Relaxed structures: R-3m Bi2Te2Se(0001) on Fm-3m BaO(100)

7 cells of Bi2Te2Se(0001) on 8 of BaO(100), with [10-10] along [011]; the film is strained by +4.6% and +3.5% in the plane and −4.4% along its normal. The learned potential PET-MAD placed the film on the substrate, for up to three pairs of terminations. DFT then relaxed up to 6 Å on each side of the interface, with the rest of the substrate held and the rest of the film rigid, and the same atoms of each slab alone.

The interface (56 Ba, 42 Bi, 56 O, 21 Se and 42 Te atoms), relaxed in r2SCAN+rVV10:
217
Lattice="-7.8013 0 0 -3.9007 -15.6027 0 0 0 60.48" pbc="T T F"
Ba -7.802 -11.703 7.036
Ba -3.901 -11.703 7.036
Ba -7.802 -7.802 7.036
Ba -3.901 -7.802 7.036
Ba -7.802 -3.902 7.036
Ba -3.901 -3.902 7.036
Ba -3.901 -0.001 7.036
Ba -0.001 -0.001 7.036
O -9.757 -13.661 7.175
O -5.856 -13.661 7.175
O -9.757 -9.76 7.175
O -5.856 -9.76 7.175
O -5.856 -5.859 7.175
O -1.955 -5.859 7.175
O -5.856 -1.959 7.175
O -1.955 -1.959 7.175
O -7.809 -15.598 9.708
O -3.908 -15.598 9.708
O -7.809 -11.698 9.708
O -3.908 -11.698 9.708
O -7.809 -7.797 9.708
O -3.908 -7.797 9.708
O -7.809 -3.897 9.708
O -3.908 -3.897 9.708
Ba -9.749 -13.649 9.766
Ba -5.848 -13.649 9.766
Ba -9.749 -9.748 9.766
Ba -5.848 -9.748 9.766
Ba -5.848 -5.847 9.766
Ba -1.947 -5.847 9.766
Ba -5.848 -1.947 9.766
Ba -1.947 -1.947 9.766
O -9.752 -13.652 12.546
O -5.851 -13.652 12.546
Ba -7.801 -11.702 12.546
Ba -3.901 -11.702 12.546
O -9.752 -9.752 12.546
O -5.851 -9.752 12.546
Ba -7.801 -7.801 12.546
Ba -3.901 -7.801 12.546
O -5.851 -5.851 12.546
O -1.95 -5.851 12.546
Ba -7.801 -3.901 12.546
Ba -3.901 -3.901 12.546
O -5.851 -1.95 12.546
O -1.95 -1.95 12.546
Ba -3.901 0 12.546
Ba 0 0 12.546
Ba -9.752 -13.652 15.305
Ba -5.851 -13.652 15.305
O -7.801 -11.702 15.305
O -3.901 -11.702 15.305
Ba -9.752 -9.752 15.305
Ba -5.851 -9.752 15.305
O -7.801 -7.801 15.305
O -3.901 -7.801 15.305
Ba -5.851 -5.851 15.305
Ba -1.95 -5.851 15.305
O -7.801 -3.901 15.305
O -3.901 -3.901 15.305
Ba -5.851 -1.95 15.305
Ba -1.95 -1.95 15.305
O -3.901 0 15.305
O 0 0 15.305
O -9.752 -13.652 18.063
O -5.851 -13.652 18.063
Ba -7.801 -11.702 18.063
Ba -3.901 -11.702 18.063
O -9.752 -9.752 18.063
O -5.851 -9.752 18.063
Ba -7.801 -7.801 18.063
Ba -3.901 -7.801 18.063
O -5.851 -5.851 18.063
O -1.95 -5.851 18.063
Ba -7.801 -3.901 18.063
Ba -3.901 -3.901 18.063
O -5.851 -1.95 18.063
O -1.95 -1.95 18.063
Ba -3.901 0 18.063
Ba 0 0 18.063
Ba -9.747 -13.65 20.846
Ba -5.849 -13.65 20.846
Ba -9.747 -9.749 20.846
Ba -5.848 -9.748 20.846
Ba -5.847 -5.847 20.846
Ba -1.946 -5.848 20.846
Ba -5.847 -1.948 20.846
Ba -1.947 -1.948 20.845
O -11.7 -15.599 20.902
O -7.799 -15.599 20.903
O -7.798 -11.699 20.903
O -3.899 -11.699 20.901
O -7.798 -7.798 20.903
O -3.898 -7.799 20.902
O -7.799 -3.897 20.903
O -3.898 -3.898 20.903
O -5.86 -13.654 23.404
O -9.759 -13.635 23.404
O -9.759 -9.762 23.404
O -5.86 -9.736 23.403
O -1.961 -5.872 23.403
O -5.861 -5.823 23.403
O -1.961 -1.965 23.403
O -5.861 -1.919 23.403
Ba -3.901 -15.598 23.613
Ba -7.788 -11.698 23.618
Ba -3.902 -11.698 23.612
Ba -7.79 -7.793 23.617
Ba -3.901 -7.799 23.614
Ba -7.796 -3.893 23.616
Ba -3.894 -3.901 23.617
Ba -3.889 0 23.618
Te -9.707 -13.878 26.767
Te -9.705 -9.423 26.772
Te -1.894 -4.973 26.828
Te -5.798 -2.727 26.819
Te -5.778 -11.651 26.888
Te -5.787 -7.183 26.869
Te -1.883 -0.516 26.875
Bi -4.492 -13.904 28.524
Bi -8.439 -11.662 28.549
Bi -4.494 -9.402 28.525
Bi -8.436 -7.248 28.547
Bi -4.519 -4.917 28.54
Bi -8.416 -2.792 28.538
Bi -4.536 -0.467 28.547
Se -7.107 -13.878 30.256
Se -3.129 -11.653 30.282
Se -7.103 -9.431 30.257
Se -3.145 -7.199 30.283
Se -7.07 -4.967 30.274
Se -3.175 -2.735 30.272
Se -7.04 -0.505 30.284
Bi -9.677 -13.883 32.06
Bi -5.776 -11.654 32.06
Bi -9.677 -9.425 32.06
Bi -5.776 -7.196 32.06
Bi -1.876 -4.968 32.06
Bi -5.776 -2.739 32.06
Bi -1.876 -0.51 32.06
Te -4.466 -13.886 33.73
Te -8.367 -11.657 33.73
Te -4.466 -9.428 33.73
Te -8.367 -7.199 33.73
Te -4.466 -4.97 33.73
Te -8.367 -2.741 33.73
Te -4.466 -0.512 33.73
Te -7.087 -13.882 36.722
Te -3.186 -11.653 36.722
Te -7.087 -9.424 36.722
Te -3.186 -7.195 36.722
Te -7.087 -4.966 36.722
Te -3.186 -2.737 36.722
Te -7.087 -0.508 36.722
Bi -9.678 -13.881 38.39
Bi -5.778 -11.652 38.39
Bi -9.678 -9.423 38.39
Bi -5.778 -7.194 38.39
Bi -1.877 -4.965 38.39
Bi -5.778 -2.736 38.39
Bi -1.877 -0.507 38.39
Se -4.474 -13.884 40.154
Se -8.375 -11.655 40.154
Se -4.474 -9.426 40.154
Se -8.375 -7.197 40.154
Se -4.474 -4.968 40.154
Se -8.375 -2.739 40.154
Se -4.474 -0.51 40.154
Bi -7.077 -13.883 41.92
Bi -3.176 -11.654 41.92
Bi -7.077 -9.425 41.92
Bi -3.176 -7.196 41.92
Bi -7.077 -4.968 41.92
Bi -3.176 -2.739 41.92
Bi -7.077 -0.51 41.92
Te -9.667 -13.886 43.59
Te -5.766 -11.657 43.59
Te -9.667 -9.428 43.59
Te -5.766 -7.199 43.59
Te -1.866 -4.97 43.59
Te -5.766 -2.741 43.59
Te -1.866 -0.512 43.59
Te -4.486 -13.882 46.582
Te -8.387 -11.653 46.582
Te -4.486 -9.424 46.582
Te -8.387 -7.195 46.582
Te -4.486 -4.966 46.582
Te -8.387 -2.737 46.582
Te -4.486 -0.508 46.582
Bi -7.078 -13.881 48.251
Bi -3.177 -11.652 48.251
Bi -7.078 -9.423 48.251
Bi -3.177 -7.194 48.251
Bi -7.078 -4.965 48.251
Bi -3.177 -2.736 48.251
Bi -7.078 -0.507 48.251
Se -9.662 -13.88 49.998
Se -5.761 -11.651 49.998
Se -9.662 -9.422 49.998
Se -5.761 -7.194 49.998
Se -1.861 -4.965 49.998
Se -5.761 -2.736 49.998
Se -1.861 -0.507 49.998
Bi -4.462 -13.88 51.772
Bi -8.363 -11.651 51.772
Bi -4.462 -9.422 51.772
Bi -8.363 -7.194 51.772
Bi -4.462 -4.965 51.772
Bi -8.363 -2.736 51.772
Bi -4.462 -0.507 51.772
Te -7.048 -13.882 53.433
Te -3.147 -11.653 53.433
Te -7.048 -9.424 53.433
Te -3.147 -7.195 53.433
Te -7.048 -4.966 53.433
Te -3.147 -2.737 53.433
Te -7.048 -0.508 53.433

The strained slab of R-3m Bi2Te2Se(0001) alone (42 Bi, 21 Se and 42 Te atoms), relaxed in r2SCAN+rVV10:
105
Lattice="-7.8013 0 0 -3.9007 -15.6027 0 0 0 40.32" pbc="T T F"
Te -9.693 -13.884 6.881
Te -5.791 -11.655 6.882
Te -9.693 -9.426 6.883
Te -5.792 -7.198 6.883
Te -1.892 -4.968 6.883
Te -5.793 -2.739 6.883
Te -1.89 -0.508 6.882
Bi -4.484 -13.881 8.545
Bi -8.383 -11.653 8.543
Bi -4.484 -9.426 8.545
Bi -8.385 -7.195 8.544
Bi -4.484 -4.968 8.543
Bi -8.386 -2.736 8.544
Bi -4.484 -0.509 8.543
Se -7.077 -13.886 10.317
Se -3.174 -11.656 10.319
Se -7.077 -9.426 10.317
Se -3.175 -7.199 10.319
Se -7.077 -4.968 10.317
Se -3.177 -2.742 10.317
Se -7.075 -0.51 10.318
Bi -9.672 -13.885 12.066
Bi -5.771 -11.656 12.066
Bi -9.672 -9.427 12.066
Bi -5.771 -7.198 12.066
Bi -1.87 -4.969 12.066
Bi -5.771 -2.74 12.066
Bi -1.87 -0.511 12.066
Te -4.461 -13.888 13.735
Te -8.361 -11.659 13.735
Te -4.461 -9.43 13.735
Te -8.361 -7.201 13.735
Te -4.461 -4.972 13.735
Te -8.361 -2.743 13.735
Te -4.461 -0.514 13.735
Te -7.081 -13.883 16.727
Te -3.181 -11.654 16.727
Te -7.081 -9.425 16.727
Te -3.181 -7.196 16.727
Te -7.081 -4.967 16.727
Te -3.181 -2.739 16.727
Te -7.081 -0.509 16.727
Bi -9.673 -13.882 18.396
Bi -5.772 -11.653 18.396
Bi -9.673 -9.425 18.396
Bi -5.772 -7.196 18.396
Bi -1.871 -4.967 18.396
Bi -5.772 -2.738 18.396
Bi -1.871 -0.509 18.396
Se -4.469 -13.886 20.159
Se -8.37 -11.657 20.159
Se -4.469 -9.428 20.159
Se -8.37 -7.199 20.159
Se -4.469 -4.97 20.159
Se -8.37 -2.741 20.159
Se -4.469 -0.512 20.159
Bi -7.071 -13.885 21.926
Bi -3.171 -11.656 21.926
Bi -7.071 -9.427 21.926
Bi -3.171 -7.198 21.926
Bi -7.071 -4.969 21.926
Bi -3.171 -2.74 21.926
Bi -7.071 -0.511 21.926
Te -9.662 -13.888 23.595
Te -5.761 -11.659 23.595
Te -9.662 -9.43 23.595
Te -5.761 -7.201 23.595
Te -1.86 -4.972 23.595
Te -5.761 -2.743 23.595
Te -1.86 -0.514 23.595
Te -4.481 -13.883 26.587
Te -8.382 -11.654 26.587
Te -4.481 -9.425 26.587
Te -8.382 -7.196 26.587
Te -4.481 -4.967 26.587
Te -8.382 -2.739 26.587
Te -4.481 -0.509 26.587
Bi -7.072 -13.882 28.256
Bi -3.172 -11.653 28.256
Bi -7.072 -9.425 28.256
Bi -3.172 -7.196 28.256
Bi -7.072 -4.967 28.256
Bi -3.172 -2.738 28.256
Bi -7.072 -0.509 28.256
Se -9.657 -13.882 30.003
Se -5.756 -11.653 30.003
Se -9.657 -9.424 30.003
Se -5.756 -7.195 30.003
Se -1.855 -4.966 30.003
Se -5.756 -2.737 30.003
Se -1.855 -0.508 30.003
Bi -4.457 -13.882 31.777
Bi -8.357 -11.653 31.777
Bi -4.457 -9.424 31.777
Bi -8.357 -7.195 31.777
Bi -4.457 -4.966 31.777
Bi -8.357 -2.737 31.777
Bi -4.457 -0.508 31.777
Te -7.043 -13.884 33.438
Te -3.142 -11.655 33.438
Te -7.043 -9.426 33.438
Te -3.142 -7.197 33.438
Te -7.043 -4.968 33.438
Te -3.142 -2.739 33.438
Te -7.043 -0.51 33.438
